Relaxed structures from a DFT study of the reaction H2 → H* + H* (dissociative adsorption) on bare Co(0001)

They can include metastable forms and reference structures, such as a clean host or a free molecule. Learned potentials proposed many of the starting structures, and made any amorphous part.

A slab (Co64H2, net moment 114.5 μB), relaxed in r2SCAN+rVV10 with the first 32 atoms held:
66
Lattice="9.8533 0 0 -4.9267 8.5332 0 0 0 25" pbc="T T F"
Co 0 1.422 6
Co 2.463 1.422 6
Co 4.927 1.422 6
Co 7.39 1.422 6
Co -1.232 3.555 6
Co 1.232 3.555 6
Co 3.695 3.555 6
Co 6.158 3.555 6
Co -2.463 5.689 6
Co 0 5.689 6
Co 2.463 5.689 6
Co 4.927 5.689 6
Co -3.695 7.822 6
Co -1.232 7.822 6
Co 1.232 7.822 6
Co 3.695 7.822 6
Co 1.232 0.711 8.001
Co 3.695 0.711 8.001
Co 6.158 0.711 8.001
Co 8.622 0.711 8.001
Co 0 2.844 8.001
Co 2.463 2.844 8.001
Co 4.927 2.844 8.001
Co 7.39 2.844 8.001
Co -1.232 4.978 8.001
Co 1.232 4.978 8.001
Co 3.695 4.978 8.001
Co 6.158 4.978 8.001
Co -2.463 7.111 8.001
Co 0 7.111 8.001
Co 2.463 7.111 8.001
Co 4.927 7.111 8.001
Co -0.002 1.426 10.059
Co 2.459 1.423 10.06
Co 4.923 1.424 10.064
Co 7.387 1.422 10.056
Co -1.234 3.557 10.059
Co 1.229 3.558 10.058
Co 3.693 3.56 10.06
Co 6.153 3.559 10.056
Co -2.464 5.69 10.058
Co -0.002 5.69 10.058
Co 2.46 5.69 10.062
Co 4.924 5.707 10.087
Co -3.71 7.818 10.084
Co -1.237 7.825 10.058
Co 1.231 7.825 10.057
Co 3.707 7.817 10.087
Co 1.23 0.72 11.988
Co 3.691 0.714 11.985
Co 6.156 0.712 11.983
Co 8.61 0.728 11.977
Co -0.001 2.848 11.981
Co 2.457 2.846 11.983
Co 4.922 2.845 11.985
Co 7.388 2.847 11.98
Co -1.232 4.98 11.979
Co 1.227 4.977 11.982
Co 3.687 4.973 11.988
Co 6.166 4.964 11.977
Co -2.454 7.109 11.982
Co -0.005 7.111 11.98
Co 2.449 7.112 11.982
Co 4.921 7.112 12.13
H 4.651 6.8 13.69
H 5.277 7.415 13.674

A slab (Co64H2, net moment 114.6 μB), relaxed in r2SCAN+rVV10 with the first 32 atoms held:
66
Lattice="9.8533 0 0 -4.9267 8.5332 0 0 0 25" pbc="T T F"
Co 0 1.422 6
Co 2.463 1.422 6
Co 4.927 1.422 6
Co 7.39 1.422 6
Co -1.232 3.555 6
Co 1.232 3.555 6
Co 3.695 3.555 6
Co 6.158 3.555 6
Co -2.463 5.689 6
Co 0 5.689 6
Co 2.463 5.689 6
Co 4.927 5.689 6
Co -3.695 7.822 6
Co -1.232 7.822 6
Co 1.232 7.822 6
Co 3.695 7.822 6
Co 1.232 0.711 8.001
Co 3.695 0.711 8.001
Co 6.158 0.711 8.001
Co 8.622 0.711 8.001
Co 0 2.844 8.001
Co 2.463 2.844 8.001
Co 4.927 2.844 8.001
Co 7.39 2.844 8.001
Co -1.232 4.978 8.001
Co 1.232 4.978 8.001
Co 3.695 4.978 8.001
Co 6.158 4.978 8.001
Co -2.463 7.111 8.001
Co 0 7.111 8.001
Co 2.463 7.111 8.001
Co 4.927 7.111 8.001
Co -0.004 1.425 10.063
Co 2.459 1.425 10.062
Co 4.922 1.425 10.063
Co 7.386 1.425 10.063
Co -1.236 3.558 10.063
Co 1.227 3.558 10.063
Co 3.691 3.558 10.063
Co 6.154 3.559 10.063
Co -2.468 5.692 10.063
Co -0.004 5.692 10.063
Co 2.459 5.692 10.063
Co 4.922 5.692 10.063
Co -3.699 7.825 10.063
Co -1.236 7.825 10.063
Co 1.227 7.825 10.063
Co 3.691 7.825 10.063
Co 1.228 0.714 11.987
Co 3.691 0.713 11.987
Co 6.155 0.714 11.988
Co 8.618 0.714 11.988
Co -0.003 2.847 11.988
Co 2.46 2.846 11.988
Co 4.923 2.847 11.988
Co 7.386 2.846 11.987
Co -1.235 4.98 11.988
Co 1.228 4.98 11.988
Co 3.692 4.98 11.988
Co 6.154 4.98 11.987
Co -2.466 7.113 11.988
Co -0.004 7.113 11.987
Co 2.46 7.113 11.988
Co 4.923 7.113 11.988
H -3.652 7.853 17.2
H -3.786 7.127 17.266

A slab (Co64H2, net moment 114.5 μB), relaxed in r2SCAN+rVV10 with the first 32 atoms held:
66
Lattice="9.8533 0 0 -4.9267 8.5332 0 0 0 25" pbc="T T F"
Co 0 1.422 6
Co 2.463 1.422 6
Co 4.927 1.422 6
Co 7.39 1.422 6
Co -1.232 3.556 6
Co 1.232 3.556 6
Co 3.695 3.556 6
Co 6.158 3.556 6
Co -2.463 5.689 6
Co 0 5.689 6
Co 2.463 5.689 6
Co 4.927 5.689 6
Co -3.695 7.822 6
Co -1.232 7.822 6
Co 1.232 7.822 6
Co 3.695 7.822 6
Co 1.232 0.711 8.001
Co 3.695 0.711 8.001
Co 6.158 0.711 8.001
Co 8.622 0.711 8.001
Co 0 2.844 8.001
Co 2.463 2.844 8.001
Co 4.927 2.844 8.001
Co 7.39 2.844 8.001
Co -1.232 4.978 8.001
Co 1.232 4.978 8.001
Co 3.695 4.978 8.001
Co 6.158 4.978 8.001
Co -2.463 7.111 8.001
Co 0 7.111 8.001
Co 2.463 7.111 8.001
Co 4.927 7.111 8.001
Co -0.003 1.422 10.057
Co 2.459 1.425 10.061
Co 4.922 1.422 10.059
Co 7.386 1.425 10.065
Co -1.237 3.559 10.057
Co 1.229 3.557 10.058
Co 3.691 3.557 10.059
Co 6.155 3.559 10.06
Co -2.468 5.705 10.085
Co -0.002 5.689 10.057
Co 2.459 5.69 10.059
Co 4.921 5.689 10.059
Co -3.684 7.815 10.086
Co -1.251 7.816 10.087
Co 1.226 7.826 10.055
Co 3.692 7.826 10.055
Co 1.224 0.723 11.981
Co 3.696 0.722 11.984
Co 6.156 0.714 11.985
Co 8.618 0.714 11.984
Co -0.001 2.847 11.981
Co 2.46 2.848 11.982
Co 4.922 2.847 11.983
Co 7.386 2.846 11.986
Co -1.226 4.972 11.981
Co 1.228 4.978 11.981
Co 3.692 4.977 11.98
Co 6.147 4.973 11.986
Co 0.015 7.112 11.975
Co 2.46 7.11 11.981
Co 4.905 7.112 11.976
Co -2.467 7.115 12.13
H -2.537 6.658 13.681
H -2.391 7.519 13.695

A slab (Co64H2, net moment 114.7 μB), relaxed in r2SCAN+rVV10 with the first 32 atoms held:
66
Lattice="9.8533 0 0 -4.9267 8.5332 0 0 0 25" pbc="T T F"
Co 0 1.422 6
Co 2.463 1.422 6
Co 4.927 1.422 6
Co 7.39 1.422 6
Co -1.232 3.555 6
Co 1.232 3.555 6
Co 3.695 3.555 6
Co 6.158 3.555 6
Co -2.463 5.689 6
Co 0 5.689 6
Co 2.463 5.689 6
Co 4.927 5.689 6
Co -3.695 7.822 6
Co -1.232 7.822 6
Co 1.232 7.822 6
Co 3.695 7.822 6
Co 1.232 0.711 8.001
Co 3.695 0.711 8.001
Co 6.158 0.711 8.001
Co 8.622 0.711 8.001
Co 0 2.844 8.001
Co 2.463 2.844 8.001
Co 4.927 2.844 8.001
Co 7.39 2.844 8.001
Co -1.232 4.978 8.001
Co 1.232 4.978 8.001
Co 3.695 4.978 8.001
Co 6.158 4.978 8.001
Co -2.463 7.111 8.001
Co 0 7.111 8.001
Co 2.463 7.111 8.001
Co 4.927 7.111 8.001
Co 0.001 1.421 10.059
Co 2.465 1.421 10.067
Co 4.921 1.422 10.067
Co 7.384 1.423 10.06
Co -1.234 3.562 10.059
Co 1.229 3.557 10.059
Co 3.694 3.558 10.057
Co 6.157 3.563 10.066
Co -2.465 5.696 10.078
Co -0.003 5.695 10.067
Co 2.463 5.691 10.057
Co 4.924 5.69 10.067
Co -3.693 7.822 10.076
Co -1.24 7.82 10.072
Co 1.226 7.823 10.067
Co 3.696 7.822 10.066
Co 1.221 0.728 11.986
Co 3.693 0.713 12.024
Co 6.167 0.719 11.987
Co 8.62 0.705 11.98
Co -0.001 2.846 11.981
Co 2.466 2.841 11.977
Co 4.926 2.845 11.978
Co 7.383 2.849 11.982
Co -1.224 4.962 11.987
Co 1.229 4.984 11.976
Co 3.682 4.971 11.982
Co 6.158 4.979 12.018
Co -0.001 7.11 12.023
Co 2.462 7.112 11.975
Co 4.926 7.113 12.015
Co -2.465 7.111 12.071
H 6.139 6.39 13.027
H -1.215 7.832 13.056

A slab (Co64H2, net moment 114.6 μB), relaxed in r2SCAN+rVV10 with the first 32 atoms held:
66
Lattice="9.8533 0 0 -4.9267 8.5332 0 0 0 25" pbc="T T F"
Co 0 1.422 6
Co 2.463 1.422 6
Co 4.927 1.422 6
Co 7.39 1.422 6
Co -1.232 3.555 6
Co 1.232 3.555 6
Co 3.695 3.555 6
Co 6.158 3.555 6
Co -2.463 5.689 6
Co 0 5.689 6
Co 2.463 5.689 6
Co 4.927 5.689 6
Co -3.695 7.822 6
Co -1.232 7.822 6
Co 1.232 7.822 6
Co 3.695 7.822 6
Co 1.232 0.711 8.001
Co 3.695 0.711 8.001
Co 6.158 0.711 8.001
Co 8.622 0.711 8.001
Co 0 2.844 8.001
Co 2.463 2.844 8.001
Co 4.927 2.844 8.001
Co 7.39 2.844 8.001
Co -1.232 4.978 8.001
Co 1.232 4.978 8.001
Co 3.695 4.978 8.001
Co 6.158 4.978 8.001
Co -2.463 7.111 8.001
Co 0 7.111 8.001
Co 2.463 7.111 8.001
Co 4.927 7.111 8.001
Co 0 1.422 10.064
Co 2.462 1.423 10.063
Co 4.919 1.421 10.069
Co 7.387 1.423 10.059
Co -1.234 3.56 10.065
Co 1.231 3.557 10.057
Co 3.695 3.556 10.06
Co 6.158 3.559 10.058
Co -2.463 5.699 10.081
Co -0.002 5.691 10.064
Co 2.462 5.69 10.059
Co 4.928 5.692 10.058
Co -3.689 7.821 10.08
Co -1.235 7.823 10.08
Co 1.224 7.82 10.069
Co 3.695 7.824 10.058
Co 1.221 0.717 12.009
Co 3.699 0.731 12.019
Co 6.151 0.708 11.98
Co 8.621 0.712 11.981
Co -0.004 2.843 11.976
Co 4.929 2.844 11.981
Co 7.389 2.845 11.982
Co 2.461 2.857 11.982
Co -1.233 4.967 12.012
Co 1.241 4.97 11.981
Co 3.699 4.981 11.98
Co 6.153 4.976 11.984
Co 0.019 7.105 12.019
Co 2.464 7.114 11.98
Co 4.922 7.107 11.983
Co -2.464 7.112 12.081
H 2.432 0.039 13.004
H -1.215 6.351 13.005

A slab (Co64H2, net moment 114.8 μB), relaxed in r2SCAN+rVV10 with the first 32 atoms held:
66
Lattice="9.8533 0 0 -4.9267 8.5332 0 0 0 25" pbc="T T F"
Co 0 1.422 6
Co 2.463 1.422 6
Co 4.927 1.422 6
Co 7.39 1.422 6
Co -1.232 3.555 6
Co 1.232 3.555 6
Co 3.695 3.555 6
Co 6.158 3.555 6
Co -2.463 5.689 6
Co 0 5.689 6
Co 2.463 5.689 6
Co 4.927 5.689 6
Co -3.695 7.822 6
Co -1.232 7.822 6
Co 1.232 7.822 6
Co 3.695 7.822 6
Co 1.232 0.711 8.001
Co 3.695 0.711 8.001
Co 6.158 0.711 8.001
Co 8.622 0.711 8.001
Co 0 2.844 8.001
Co 2.463 2.844 8.001
Co 4.927 2.844 8.001
Co 7.39 2.844 8.001
Co -1.232 4.978 8.001
Co 1.232 4.978 8.001
Co 3.695 4.978 8.001
Co 6.158 4.978 8.001
Co -2.463 7.111 8.001
Co 0 7.111 8.001
Co 2.463 7.111 8.001
Co 4.927 7.111 8.001
Co 0.003 1.42 10.066
Co 2.461 1.416 10.079
Co 4.918 1.42 10.067
Co 7.387 1.422 10.061
Co -1.234 3.561 10.059
Co 1.23 3.556 10.056
Co 3.694 3.555 10.056
Co 6.157 3.562 10.059
Co -2.466 5.701 10.08
Co -0.001 5.693 10.065
Co 2.462 5.689 10.057
Co 4.923 5.694 10.065
Co -3.691 7.82 10.074
Co -1.24 7.821 10.074
Co 1.228 7.823 10.063
Co 3.695 7.822 10.062
Co 1.213 0.723 12.027
Co 3.712 0.723 12.028
Co 6.169 0.715 11.985
Co 8.607 0.714 11.983
Co 0.003 2.845 11.979
Co 2.463 2.835 11.976
Co 4.922 2.845 11.981
Co 7.389 2.85 11.984
Co -1.235 4.972 11.983
Co 1.231 4.978 11.976
Co 3.696 4.978 11.977
Co 6.159 4.972 11.984
Co 0.006 7.103 12.013
Co 2.463 7.108 11.972
Co 4.92 7.104 12.016
Co -2.463 7.114 12.096
H -3.755 7.817 13.052
H -1.169 7.818 13.051

A slab (Co64H2, net moment 114.8 μB), relaxed in r2SCAN+rVV10 with the first 32 atoms held:
66
Lattice="9.8533 0 0 -4.9267 8.5332 0 0 0 25" pbc="T T F"
Co 0 1.422 6
Co 2.463 1.422 6
Co 4.927 1.422 6
Co 7.39 1.422 6
Co -1.232 3.556 6
Co 1.232 3.556 6
Co 3.695 3.556 6
Co 6.158 3.556 6
Co -2.463 5.689 6
Co 0 5.689 6
Co 2.463 5.689 6
Co 4.927 5.689 6
Co -3.695 7.822 6
Co -1.232 7.822 6
Co 1.232 7.822 6
Co 3.695 7.822 6
Co 1.232 0.711 8.001
Co 3.695 0.711 8.001
Co 6.158 0.711 8.001
Co 8.622 0.711 8.001
Co 0 2.844 8.001
Co 2.463 2.844 8.001
Co 4.927 2.844 8.001
Co 7.39 2.844 8.001
Co -1.232 4.978 8.001
Co 1.232 4.978 8.001
Co 3.695 4.978 8.001
Co 6.158 4.978 8.001
Co -2.463 7.111 8.001
Co 0 7.111 8.001
Co 2.463 7.111 8.001
Co 4.927 7.111 8.001
Co -0.007 1.42 10.067
Co 2.458 1.42 10.059
Co 4.927 1.422 10.06
Co 7.391 1.422 10.066
Co -1.234 3.558 10.057
Co 1.231 3.556 10.059
Co 3.694 3.561 10.059
Co 6.156 3.563 10.066
Co -2.465 5.69 10.068
Co -0.004 5.69 10.057
Co 2.462 5.696 10.067
Co 4.923 5.694 10.077
Co -3.702 7.822 10.078
Co -1.239 7.821 10.066
Co 1.232 7.822 10.066
Co 3.698 7.821 10.072
Co 1.241 0.729 11.987
Co 3.694 0.704 11.981
Co 6.146 0.719 11.985
Co 8.622 0.712 12.024
Co -0.004 2.84 11.977
Co 2.462 2.845 11.983
Co 4.932 2.849 11.982
Co 7.389 2.844 11.976
Co -1.219 4.97 11.981
Co 1.233 4.983 11.978
Co 3.685 4.96 11.987
Co 6.157 4.979 12.017
Co -2.464 7.112 12.017
Co -0.001 7.112 11.976
Co 2.462 7.11 12.023
Co 4.928 7.11 12.07
H -3.672 6.386 13.027
H 3.677 7.833 13.056
